Relaxed structures from a DFT study of these cases:
- tetrakis(dimethylamido)hafnium adsorbed on a full inhibitor layer of 3-hexyne (bound by hexyne → C6H9* + ½ H2; 3.4 per nm²) on bare Co(0001)
- the reaction Hf(NMe2)4 → C8H23HfN4* + H* (by C-H scission; Hf(NMe2)4 = tetrakis(dimethylamido)hafnium) at a full inhibitor layer of 3-hexyne (bound by hexyne → C6H9* + ½ H2; 3.4 per nm²) on bare Co(0001)
- the reaction Hf(NMe2)4 → Hf(NMe2)3* + NMe2* (Hf(NMe2)4 = tetrakis(dimethylamido)hafnium) at a full inhibitor layer of 3-hexyne (bound by hexyne → C6H9* + ½ H2; 3.4 per nm²) on bare Co(0001)
- tetrakis(dimethylamido)hafnium adsorbed on a full inhibitor layer of 3-hexyne (bound by hexyne → C6H9* + ½ H2; 3.4 per nm²), less one molecule per cell, on bare Co(0001)
- the reaction Hf(NMe2)4 → C8H23HfN4* + H* (by C-H scission; Hf(NMe2)4 = tetrakis(dimethylamido)hafnium) at a full inhibitor layer of 3-hexyne (bound by hexyne → C6H9* + ½ H2; 3.4 per nm²), less one molecule per cell, on bare Co(0001)
- the reaction Hf(NMe2)4 → Hf(NMe2)3* + NMe2* (Hf(NMe2)4 = tetrakis(dimethylamido)hafnium) at a full inhibitor layer of 3-hexyne (bound by hexyne → C6H9* + ½ H2; 3.4 per nm²), less one molecule per cell, on bare Co(0001)

They can include metastable forms and reference structures, such as a clean host or a free molecule. Learned potentials proposed many of the starting structures, and made any amorphous part.

A slab (C30Co112H45, net moment 197.4 μB), relaxed in r2SCAN+rVV10 with the first 56 atoms held:
187
Lattice="13.0347 0 0 -6.5174 11.2884 0 0 0 25" pbc="T T F"
Co 3.724 0.537 6
Co 10.242 0.537 6
Co -0.466 1.344 6
Co 6.052 1.344 6
Co 1.862 2.15 6
Co 8.38 2.15 6
Co 4.19 2.957 6
Co 10.707 2.957 6
Co 0 3.763 6
Co 6.517 3.763 6
Co 2.328 4.569 6
Co 8.845 4.569 6
Co -1.862 5.375 6
Co 4.655 5.375 6
Co 0.465 6.182 6
Co 6.983 6.182 6
Co -3.724 6.988 6
Co 2.793 6.988 6
Co -1.397 7.794 6
Co 5.121 7.794 6
Co 0.931 8.601 6
Co 7.448 8.601 6
Co -3.259 9.407 6
Co 3.259 9.407 6
Co -0.931 10.213 6
Co 5.586 10.213 6
Co -5.121 11.02 6
Co 1.397 11.02 6
Co 5.121 0.269 8.001
Co 11.638 0.269 8.001
Co 0.931 1.075 8.001
Co 7.448 1.075 8.001
Co 3.259 1.881 8.001
Co 9.776 1.881 8.001
Co -0.931 2.688 8.001
Co 5.586 2.688 8.001
Co 1.397 3.494 8.001
Co 7.914 3.494 8.001
Co 3.724 4.3 8.001
Co 10.242 4.3 8.001
Co -0.465 5.107 8.001
Co 6.052 5.107 8.001
Co 1.862 5.913 8.001
Co 8.38 5.913 8.001
Co -2.328 6.719 8.001
Co 4.19 6.719 8.001
Co 0 7.526 8.001
Co 6.517 7.526 8.001
Co -4.19 8.332 8.001
Co 2.328 8.332 8.001
Co -1.862 9.138 8.001
Co 4.655 9.138 8.001
Co 0.466 9.945 8.001
Co 6.983 9.945 8.001
Co -3.724 10.751 8.001
Co 2.793 10.751 8.001
Co 3.724 0.553 10.024
Co -0.45 1.346 10.047
Co -1.841 5.375 10.043
Co -3.719 6.989 10.018
Co 2.789 7.006 10.049
Co -1.375 7.806 10.02
Co -3.261 9.418 10.02
Co -0.913 10.222 10.042
Co -5.128 11.03 10.042
Co 10.246 0.546 10.089
Co 6.055 1.361 10.083
Co 1.871 2.157 10.063
Co 8.404 2.151 10.091
Co 10.699 2.939 10.052
Co 4.202 2.968 10.091
Co 0.006 3.798 10.055
Co 6.523 3.757 10.097
Co 2.344 4.566 10.061
Co 8.842 4.573 10.052
Co 4.658 5.349 10.07
Co 0.463 6.201 10.081
Co 6.976 6.185 10.09
Co 5.139 7.797 10.071
Co 0.941 8.64 10.093
Co 7.437 8.584 10.053
Co 3.264 9.412 10.081
Co 5.576 10.208 10.061
Co 1.401 11.031 10.075
Co -0.925 2.692 11.921
Co 10.279 4.294 11.921
Co -2.325 6.741 11.911
Co 4.206 6.724 11.922
Co -4.172 8.343 11.929
Co -1.893 9.126 11.919
Co 7.008 9.933 11.934
Co -3.736 10.738 11.933
Co 5.048 0.233 11.971
Co 11.728 0.26 12.019
Co 0.95 1.068 12.031
Co 7.468 1.146 12.05
Co 3.295 1.843 12.019
Co 1.346 3.478 12.003
Co 7.912 3.574 12.049
Co 1.877 5.893 11.98
Co 8.473 5.94 12.007
Co -0.036 7.602 12.04
Co 2.763 10.715 12.038
Co 9.79 1.911 12.112
Co 5.586 2.647 12.107
Co 3.689 4.316 12.106
Co -0.499 5.119 12.091
Co 6.016 5.081 12.065
Co 6.516 7.561 12.102
Co 2.285 8.266 12.073
Co 4.627 9.18 12.073
Co 0.433 9.98 12.074
C 6.553 0.053 13.438
C 10.272 0.496 13.439
C 1.931 2.14 13.514
C 2.77 3.232 13.489
C 7.553 4.926 13.521
C 0.425 6.236 13.463
C 7.068 6.216 13.456
C 1.455 7.144 13.549
C 5.805 1.217 13.575
C 4.241 10.493 13.551
C 3.289 4.384 14.14
C -0.475 5.363 14.127
C 6.737 7.415 14.136
C 0.289 10.145 14.137
C 9.986 1.677 14.164
H -1.044 2.464 14.306
H 2.497 5.075 14.409
H -2.018 6.85 14.384
H -4.259 8.055 14.438
H -1.763 9.579 14.497
H 1.301 10.035 14.513
H 0.551 0.925 14.636
H 9.002 1.723 14.628
H -0.044 4.468 14.572
H 5.758 7.425 14.612
H 8.958 3.901 14.724
H 5.346 3.982 14.707
H 7.587 9.328 14.716
C 1.517 1.419 14.789
C 7.928 4.241 14.821
H -2.525 5.23 14.826
C -1.679 5.917 14.849
H 3.185 7.109 14.755
C 7.774 8.257 14.839
H 2.236 0.604 14.935
C 11.096 2.355 14.927
H 7.345 3.32 14.892
C 2.155 7.471 14.859
H 4.531 8.84 14.883
C -0.768 9.434 14.933
C 4.578 9.927 14.926
C 5.151 1.358 14.957
H 4.456 2.189 14.973
H -0.578 8.363 14.962
H 2.254 8.551 14.953
H 4.529 0.462 15.053
C 4.466 4.507 15.068
H 5.63 10.166 15.119
H 4.737 5.56 15.167
H 10.813 3.345 15.278
H 11.395 1.774 15.81
H 0.772 3.125 15.917
H -1.451 6.129 15.904
H 7.791 8.044 15.916
H 2.664 10.286 15.924
C 1.47 2.293 16.037
H -0.792 9.798 15.97
H 6.924 0.733 16.057
H 4.227 4.138 16.077
C 7.792 5.066 16.093
H 1.487 5.814 16.112
H 8.479 5.913 16.08
C 1.558 6.903 16.144
C 3.733 10.411 16.104
C 6.082 1.42 16.166
H 6.782 5.455 16.224
H 10.412 0.175 16.326
H 6.481 2.421 16.331
H 2.452 2.712 16.262
H 0.56 7.296 16.339
H 1.144 1.706 16.898
H 8.036 4.45 16.962
H 2.193 7.173 16.99
H 3.989 9.836 16.997
H 5.536 1.139 17.07

A slab (C32Co112H60HfN4, net moment 197.7 μB), relaxed in r2SCAN+rVV10 with the first 56 atoms held:
209
Lattice="13.0347 0 0 -6.5174 11.2884 0 0 0 30" pbc="T T F"
Co 3.724 0.537 6
Co 10.242 0.537 6
Co -0.466 1.344 6
Co 6.052 1.344 6
Co 1.862 2.15 6
Co 8.38 2.15 6
Co 4.19 2.957 6
Co 10.707 2.957 6
Co 0 3.763 6
Co 6.517 3.763 6
Co 2.328 4.569 6
Co 8.845 4.569 6
Co -1.862 5.375 6
Co 4.655 5.375 6
Co 0.465 6.182 6
Co 6.983 6.182 6
Co -3.724 6.988 6
Co 2.793 6.988 6
Co -1.397 7.794 6
Co 5.121 7.794 6
Co 0.931 8.601 6
Co 7.448 8.601 6
Co -3.259 9.407 6
Co 3.259 9.407 6
Co -0.931 10.213 6
Co 5.586 10.213 6
Co -5.121 11.02 6
Co 1.397 11.02 6
Co 5.121 0.269 8.001
Co 11.638 0.269 8.001
Co 0.931 1.075 8.001
Co 7.448 1.075 8.001
Co 3.259 1.881 8.001
Co 9.776 1.881 8.001
Co -0.931 2.688 8.001
Co 5.586 2.688 8.001
Co 1.397 3.494 8.001
Co 7.914 3.494 8.001
Co 3.724 4.3 8.001
Co 10.242 4.3 8.001
Co -0.465 5.107 8.001
Co 6.052 5.107 8.001
Co 1.862 5.913 8.001
Co 8.38 5.913 8.001
Co -2.328 6.719 8.001
Co 4.19 6.719 8.001
Co 0 7.526 8.001
Co 6.517 7.526 8.001
Co -4.19 8.332 8.001
Co 2.328 8.332 8.001
Co -1.862 9.138 8.001
Co 4.655 9.138 8.001
Co 0.466 9.945 8.001
Co 6.983 9.945 8.001
Co -3.724 10.751 8.001
Co 2.793 10.751 8.001
Co 3.727 0.545 10.043
Co -0.458 1.343 10.043
Co 6.056 1.354 10.032
Co -3.723 6.986 10.028
Co -1.383 7.807 10.031
Co -3.26 9.413 10.034
Co -0.929 10.222 10.035
Co -5.118 11.026 10.045
Co 1.412 11.025 10.037
Co 10.237 0.548 10.094
Co 1.866 2.156 10.062
Co 8.4 2.17 10.074
Co 10.696 2.943 10.057
Co 4.182 2.967 10.076
Co 0 3.793 10.055
Co 6.528 3.776 10.077
Co 2.343 4.579 10.079
Co 8.842 4.578 10.068
Co -1.838 5.378 10.053
Co 4.656 5.352 10.077
Co 0.469 6.188 10.097
Co 6.975 6.187 10.107
Co 2.794 7.004 10.06
Co 5.137 7.798 10.079
Co 0.943 8.609 10.073
Co 7.436 8.584 10.058
Co 3.265 9.411 10.095
Co 5.574 10.212 10.065
Co 7.453 1.105 11.931
Co -0.933 2.688 11.921
Co 5.605 2.652 11.95
Co 10.276 4.305 11.935
Co -2.331 6.749 11.925
Co 4.203 6.723 11.939
Co -4.171 8.346 11.937
Co 7.007 9.936 11.936
Co 5.131 0.263 11.955
Co 11.706 0.264 12.023
Co 0.936 1.063 12.014
Co 3.312 1.812 12.028
Co 1.344 3.497 12.002
Co 1.896 5.907 12.032
Co 8.466 5.935 12.038
Co -0.05 7.611 12.038
Co -1.869 9.153 11.951
Co 0.449 9.984 11.952
Co -3.719 10.738 11.955
Co 9.767 1.917 12.109
Co 7.898 3.56 12.078
Co 3.728 4.274 12.118
Co -0.496 5.118 12.11
Co 6.01 5.079 12.089
Co 6.51 7.559 12.11
Co 2.286 8.288 12.077
Co 4.624 9.187 12.081
Co 2.717 10.719 12.063
C 10.23 0.515 13.435
C 2.708 3.19 13.447
C 1.857 2.102 13.467
C 0.485 6.191 13.46
C 7.047 6.205 13.476
C 1.329 7.283 13.53
C 4.199 10.51 13.547
C 7.526 4.91 13.56
C 6.68 7.4 14.148
C 9.943 1.7 14.155
C 3.472 4.106 14.194
C -0.423 5.365 14.166
H -1.077 2.446 14.312
H 2.941 4.997 14.506
H -1.873 6.929 14.46
H -4.338 8.1 14.47
H 0.348 10.669 14.496
H 5.416 0.381 14.576
H 0.459 0.935 14.624
H 8.958 1.747 14.616
H -0.015 4.451 14.597
H 5.694 7.385 14.61
H -3.838 11.064 14.588
H 5.125 2.824 14.703
H 2.184 8.874 14.661
H 7.47 9.345 14.691
C 1.393 1.485 14.777
H 8.901 3.868 14.784
C 7.683 8.285 14.847
C 11.043 2.397 14.91
C 7.896 4.271 14.891
C -1.563 5.989 14.931
C 1.696 7.92 14.859
H 4.379 8.846 14.885
C 4.475 9.931 14.93
H -2.442 5.345 14.967
H 7.254 3.4 15.054
C 4.578 3.678 15.113
C 6.261 0.006 15.183
H 10.776 3.416 15.183
H 3.511 6.799 15.248
H -1.104 8.871 15.15
H 5.529 10.122 15.16
C 2.434 0.531 15.342
H 5.283 4.493 15.276
H 0.767 8.16 15.388
H 6.88 0.87 15.457
H 1.177 2.292 15.491
H 3.361 1.044 15.608
H -2.53 9.784 15.614
H 11.297 1.87 15.841
C 2.58 7.066 15.756
H 2.541 10.443 15.818
H 7.687 8.105 15.93
H 8.566 6.017 15.981
H 2.074 6.142 16.048
H -1.267 6.213 15.966
C -1.546 9.452 15.973
H 4.176 3.383 16.094
C 7.863 5.193 16.103
C 3.604 10.469 16.064
H 2.052 0.02 16.228
H 10.366 0.212 16.309
H 6.873 5.623 16.27
N -0.69 10.563 16.345
H 2.84 7.609 16.667
H -1.704 8.777 16.822
H 8.147 4.64 17.001
H 3.758 9.873 16.967
H 8.814 2.138 17.095
H 7.069 2.271 17.372
C 8.029 2.059 17.866
H 1.262 8.757 17.877
H 2.878 1.308 18.283
H 0.192 7.417 18.305
H -3.196 10.884 18.28
Hf -0.246 11.024 18.293
N 8.011 0.761 18.506
H 10.116 0.582 18.63
H 8.195 2.869 18.593
C 0.708 8.303 18.71
C 3.398 0.525 18.856
N 4.784 0.86 19.107
C 9.217 0.506 19.259
H 4.476 2.944 19.333
N -0.215 9.26 19.286
H 1.452 7.95 19.441
H 2.674 10.792 19.691
H 2.842 0.379 19.794
C 4.913 2.085 19.866
H 9.338 1.225 20.083
H 5.964 2.308 20.06
H -1.579 7.841 20.057
C -0.986 8.712 20.376
H 4.4 2.014 20.837
H -1.671 9.466 20.767
H -0.342 8.377 21.203

A slab (C32Co112H60HfN4, net moment 197.8 μB), relaxed in r2SCAN+rVV10 with the first 56 atoms held:
209
Lattice="13.0347 0 0 -6.5174 11.2884 0 0 0 30" pbc="T T F"
Co 3.724 0.537 6
Co 10.242 0.537 6
Co -0.466 1.344 6
Co 6.052 1.344 6
Co 1.862 2.15 6
Co 8.38 2.15 6
Co 4.19 2.957 6
Co 10.707 2.957 6
Co 0 3.763 6
Co 6.517 3.763 6
Co 2.328 4.569 6
Co 8.845 4.569 6
Co -1.862 5.375 6
Co 4.655 5.375 6
Co 0.465 6.182 6
Co 6.983 6.182 6
Co -3.724 6.988 6
Co 2.793 6.988 6
Co -1.397 7.794 6
Co 5.121 7.794 6
Co 0.931 8.601 6
Co 7.448 8.601 6
Co -3.259 9.407 6
Co 3.259 9.407 6
Co -0.931 10.213 6
Co 5.586 10.213 6
Co -5.121 11.02 6
Co 1.397 11.02 6
Co 5.121 0.269 8.001
Co 11.638 0.269 8.001
Co 0.931 1.075 8.001
Co 7.448 1.075 8.001
Co 3.259 1.881 8.001
Co 9.776 1.881 8.001
Co -0.931 2.688 8.001
Co 5.586 2.688 8.001
Co 1.397 3.494 8.001
Co 7.914 3.494 8.001
Co 3.724 4.3 8.001
Co 10.242 4.3 8.001
Co -0.465 5.107 8.001
Co 6.052 5.107 8.001
Co 1.862 5.913 8.001
Co 8.38 5.913 8.001
Co -2.328 6.719 8.001
Co 4.19 6.719 8.001
Co 0 7.526 8.001
Co 6.517 7.526 8.001
Co -4.19 8.332 8.001
Co 2.328 8.332 8.001
Co -1.862 9.138 8.001
Co 4.655 9.138 8.001
Co 0.466 9.945 8.001
Co 6.983 9.945 8.001
Co -3.724 10.751 8.001
Co 2.793 10.751 8.001
Co 3.729 0.546 10.043
Co -0.457 1.343 10.045
Co 6.056 1.354 10.037
Co -3.724 6.984 10.027
Co -1.387 7.807 10.025
Co -3.261 9.414 10.033
Co -0.929 10.223 10.036
Co -5.117 11.027 10.046
Co 1.411 11.027 10.041
Co 10.237 0.546 10.093
Co 1.866 2.157 10.064
Co 8.399 2.166 10.078
Co 10.696 2.94 10.059
Co 4.182 2.969 10.075
Co -0.001 3.792 10.059
Co 6.53 3.773 10.079
Co 2.338 4.579 10.081
Co 8.841 4.574 10.068
Co -1.839 5.377 10.054
Co 4.656 5.351 10.076
Co 0.47 6.185 10.095
Co 6.976 6.186 10.103
Co 2.794 7.003 10.06
Co 5.138 7.796 10.074
Co 0.944 8.609 10.068
Co 7.437 8.584 10.056
Co 3.262 9.413 10.09
Co 5.576 10.212 10.06
Co 7.449 1.102 11.945
Co -0.933 2.687 11.926
Co 10.277 4.3 11.938
Co -2.331 6.75 11.923
Co 4.203 6.725 11.939
Co -4.169 8.347 11.936
Co -1.869 9.157 11.949
Co 7.009 9.935 11.933
Co 5.136 0.26 11.965
Co 11.706 0.26 12.02
Co 0.938 1.063 12.018
Co 3.315 1.815 12.027
Co 5.604 2.654 11.953
Co 1.34 3.496 12.01
Co 1.895 5.912 12.041
Co 8.47 5.931 12.033
Co -0.053 7.615 12.016
Co 0.449 9.985 11.956
Co -3.715 10.74 11.955
Co 9.766 1.909 12.108
Co 7.9 3.557 12.087
Co 3.716 4.285 12.107
Co -0.502 5.126 12.116
Co 6.014 5.082 12.082
Co 6.516 7.559 12.106
Co 2.285 8.294 12.076
Co 4.625 9.182 12.059
Co 2.718 10.718 12.069
C 10.245 0.504 13.449
C 1.88 2.091 13.47
C 2.716 3.19 13.452
C 0.5 6.199 13.452
C 7.054 6.201 13.473
C 1.297 7.329 13.522
C 4.206 10.497 13.534
C 7.539 4.909 13.567
C 6.708 7.403 14.142
C 9.948 1.698 14.151
C 3.484 4.118 14.182
C -0.43 5.415 14.176
H -1.052 2.377 14.323
H 5.236 2.919 14.474
H 2.952 4.992 14.546
H -1.756 7.076 14.532
H -4.292 8.046 14.47
H 0.53 0.837 14.594
H 8.961 1.751 14.605
H -0.061 4.48 14.596
H 5.722 7.408 14.605
H -3.7 11.071 14.637
H 2.09 8.934 14.702
H 7.556 9.33 14.684
C 1.431 1.436 14.768
H 8.923 3.931 14.841
C 7.733 8.263 14.842
H 4.257 8.78 14.805
H 5.427 0.316 14.852
C 11.04 2.437 14.877
C 7.895 4.282 14.91
C 1.548 8.001 14.86
C 4.5 9.842 14.877
H 7.295 3.377 15.042
H 10.808 3.493 15.009
C 4.668 3.697 14.995
H -2.445 5.523 14.996
C -1.518 6.1 14.969
H 5.582 9.884 15.034
H 5.331 4.542 15.172
H 0.563 8.291 15.247
C 2.513 0.546 15.363
H 0.487 10.998 15.367
H 1.153 2.226 15.479
H 3.273 6.872 15.542
C 6.186 0.391 15.65
H 3.403 1.116 15.633
H 6.587 1.412 15.61
H 11.223 2.019 15.876
C 2.269 7.136 15.885
H 7.726 8.085 15.926
H 2.717 10.529 15.929
H 4.375 3.292 15.972
H -1.198 6.263 16.008
C 7.761 5.178 16.135
H 8.511 5.971 16.124
H 1.723 6.207 16.069
C 3.794 10.442 16.087
H 6.779 5.652 16.195
H 2.146 0.036 16.258
H 10.691 0.147 16.317
H -2.152 9.853 16.256
H 2.365 7.667 16.835
H 8.641 1.44 16.864
H -0.597 9.283 16.875
N 5.649 0.092 16.962
H 7.896 4.583 17.041
H 3.958 9.812 16.965
C -1.39 10.032 17.03
H 2.579 3.193 17.278
H 9.357 2.961 17.42
H 4.268 4.983 17.619
C 8.871 2.03 17.753
H -1.842 9.846 18.006
H 2.82 1.638 18.091
C 2.988 2.715 18.185
H 9.618 1.471 18.339
Hf 5.792 1.513 18.419
N 4.394 3.006 18.367
N 7.676 2.29 18.518
C 4.624 4.428 18.503
H 5.69 4.641 18.614
H 2.389 3.074 19.036
H 4.098 4.842 19.377
H 8.328 4.08 19.454
C 7.955 3.075 19.706
H 0.597 10.671 19.757
N 5.388 0.525 20.142
H 8.71 2.595 20.347
H 7.05 3.206 20.311
C -0.181 10.784 20.521
H -0.668 9.803 20.635
H 3.663 1.491 20.822
C 4.354 0.707 21.134
H -2.741 11.073 21.29
H 0.321 11.015 21.473
H 4.772 0.994 22.111

A slab (C32Co112H60HfN4, net moment 197.9 μB), relaxed in r2SCAN+rVV10 with the first 56 atoms held:
209
Lattice="13.0347 0 0 -6.5174 11.2884 0 0 0 30" pbc="T T F"
Co 3.724 0.537 6
Co 10.242 0.537 6
Co -0.466 1.344 6
Co 6.052 1.344 6
Co 1.862 2.15 6
Co 8.38 2.15 6
Co 4.19 2.957 6
Co 10.707 2.957 6
Co 0 3.763 6
Co 6.517 3.763 6
Co 2.328 4.569 6
Co 8.845 4.569 6
Co -1.862 5.375 6
Co 4.655 5.375 6
Co 0.465 6.182 6
Co 6.983 6.182 6
Co -3.724 6.988 6
Co 2.793 6.988 6
Co -1.397 7.794 6
Co 5.121 7.794 6
Co 0.931 8.601 6
Co 7.448 8.601 6
Co -3.259 9.407 6
Co 3.259 9.407 6
Co -0.931 10.213 6
Co 5.586 10.213 6
Co -5.121 11.02 6
Co 1.397 11.02 6
Co 5.121 0.269 8.001
Co 11.638 0.269 8.001
Co 0.931 1.075 8.001
Co 7.448 1.075 8.001
Co 3.259 1.881 8.001
Co 9.776 1.881 8.001
Co -0.931 2.688 8.001
Co 5.586 2.688 8.001
Co 1.397 3.494 8.001
Co 7.914 3.494 8.001
Co 3.724 4.3 8.001
Co 10.242 4.3 8.001
Co -0.465 5.107 8.001
Co 6.052 5.107 8.001
Co 1.862 5.913 8.001
Co 8.38 5.913 8.001
Co -2.328 6.719 8.001
Co 4.19 6.719 8.001
Co 0 7.526 8.001
Co 6.517 7.526 8.001
Co -4.19 8.332 8.001
Co 2.328 8.332 8.001
Co -1.862 9.138 8.001
Co 4.655 9.138 8.001
Co 0.466 9.945 8.001
Co 6.983 9.945 8.001
Co -3.724 10.751 8.001
Co 2.793 10.751 8.001
Co -0.457 1.344 10.04
Co 6.041 1.341 10.043
Co -1.832 5.373 10.047
Co -3.723 6.986 10.019
Co 2.791 7.003 10.049
Co -1.376 7.804 10.006
Co -3.266 9.419 10.006
Co -5.119 11.029 10.037
Co 3.745 0.544 10.05
Co 10.231 0.551 10.094
Co 1.865 2.158 10.059
Co 8.405 2.174 10.053
Co 10.699 2.941 10.059
Co 4.178 2.975 10.07
Co 0.007 3.795 10.063
Co 6.53 3.776 10.063
Co 2.341 4.577 10.085
Co 8.846 4.582 10.064
Co 4.657 5.354 10.075
Co 0.473 6.187 10.092
Co 6.974 6.189 10.111
Co 5.137 7.799 10.081
Co 0.935 8.631 10.085
Co 7.428 8.583 10.052
Co 3.273 9.413 10.089
Co -0.916 10.24 10.093
Co 5.573 10.216 10.065
Co 1.405 11.001 10.063
Co 7.481 1.135 11.891
Co -0.925 2.689 11.92
Co 5.605 2.663 11.925
Co 10.279 4.302 11.929
Co -2.335 6.734 11.908
Co 4.202 6.725 11.936
Co -4.185 8.34 11.918
Co -1.914 9.107 11.888
Co 7.007 9.934 11.933
Co -3.725 10.736 11.931
Co 11.714 0.267 12.018
Co 0.947 1.063 12.009
Co 3.323 1.806 12.02
Co 1.351 3.49 12.023
Co 1.9 5.915 12.031
Co 8.472 5.935 12.039
Co -0.051 7.604 12.008
Co 2.288 8.301 12.044
Co 5.144 0.268 12.127
Co 9.776 1.92 12.131
Co 7.897 3.568 12.061
Co 3.723 4.282 12.12
Co -0.494 5.125 12.121
Co 6.015 5.082 12.088
Co 6.511 7.56 12.129
Co 4.628 9.19 12.081
Co 0.428 10.001 12.146
Co 2.734 10.726 12.063
C 10.257 0.52 13.448
C 1.898 2.072 13.479
C 2.735 3.168 13.456
C 0.503 6.228 13.454
C 7.057 6.192 13.478
C 1.342 7.328 13.503
C 7.557 4.903 13.557
C 4.235 10.517 13.555
N -0.59 10.71 13.837
H -2.091 9.209 14.062
C 10.022 1.723 14.163
C 3.518 4.097 14.177
C -0.407 5.415 14.172
C 6.701 7.387 14.16
H 7.307 0.97 14.268
H -0.969 2.396 14.277
H 5.274 2.908 14.51
H -1.803 7.008 14.536
H -4.303 8.017 14.513
H 0.543 0.843 14.617
H -0.007 4.492 14.585
H 2.973 4.955 14.551
H 5.723 7.369 14.637
H 2.167 8.948 14.617
C -1.461 9.911 14.63
H 9.063 1.81 14.669
H 8.988 3.906 14.746
H 7.553 9.314 14.7
C 6.621 0.272 14.757
C 1.491 1.371 14.767
C 1.742 7.964 14.822
H 2.232 0.578 14.926
C 11.156 2.403 14.886
C 7.972 4.273 14.878
C 7.721 8.246 14.873
H 4.552 8.877 14.901
C 4.605 9.965 14.927
H 7.365 3.378 15.048
C 4.683 3.675 15.023
H -2.433 5.43 14.962
C -1.528 6.04 14.965
H 3.586 6.863 15.037
H 10.928 3.442 15.119
H 5.664 10.2 15.085
H 5.339 4.522 15.228
H -2.211 10.545 15.189
H 5.904 0.917 15.335
H 0.827 8.132 15.407
H -0.895 9.254 15.36
H 0.735 10.963 15.472
C 2.722 7.141 15.647
H 11.404 1.903 15.835
H 0.735 3.12 15.811
C 1.394 2.27 15.996
H 4.357 3.258 15.99
H 8.605 6.024 15.979
H -1.238 6.191 16.017
H 2.258 6.221 16.012
H 7.693 8.071 15.959
H 2.746 10.23 16.044
C 7.935 5.174 16.107
C 3.809 10.469 16.129
H 10.411 0.258 16.26
H 2.369 2.669 16.281
H 6.935 5.569 16.305
H 3.085 7.71 16.508
H 0.984 1.717 16.847
H -4.541 10.203 16.812
H 2.994 0.353 16.952
H 8.267 4.618 16.989
H 4.183 9.989 17.038
H 7.551 1.435 17.086
H 6.589 2.919 17.164
Hf -1.008 10.676 17.187
H -0.465 7.822 17.42
C -3.855 10.738 17.48
C 6.839 1.997 17.703
H 1.26 7.722 17.776
N -2.719 9.917 17.87
N 5.647 1.215 17.996
H -3.774 8.099 18.013
C 0.315 8.163 18.109
N 0.389 9.615 18.147
H 4.403 2.882 18.37
H -4.42 11.079 18.358
H 7.363 2.275 18.628
C -3.123 8.746 18.616
H 2.42 9.691 18.705
C 4.732 1.949 18.847
H -2.255 8.167 18.926
C 1.443 10.071 19.031
H 1.489 11.16 19.048
H 3.85 1.349 19.072
H 0.081 7.755 19.102
H -3.683 9.031 19.517
H 5.213 2.215 19.797
H 1.275 9.72 20.058
